Relaxed structures: Pt2Ga3 with Au on 4 of 8 Pt sites and Al on 2 of 12 Ga sites

The cell and atoms relaxed within their starting symmetry. The learned potential PET-MAD chose the sites of any additives.

The crystal (Al2Au4Ga10Pt4), relaxed in r2SCAN:
{"group": "P-1", "cell": {"a": 6.953, "b": 7.259, "c": 8.319, "alpha": 111.07, "beta": 106.4, "gamma": 102.07}, "sites": [["Al", "2i", 0.348, 0.6068, 0.0879], ["Au", "2i", 0.0202, 0.7358, 0.5574], ["Au", "2i", 0.021, 0.7262, 0.0541], ["Ga", "2i", 0.1834, 0.152, 0.2201], ["Ga", "2i", 0.1872, 0.1574, 0.725], ["Ga", "2i", 0.276, 0.8647, 0.9089], ["Ga", "2i", 0.2762, 0.8658, 0.4078], ["Ga", "2i", 0.3424, 0.6068, 0.5867], ["Pt", "2i", 0.4175, 0.2734, 0.0706], ["Pt", "2i", 0.4184, 0.2725, 0.5726]]}
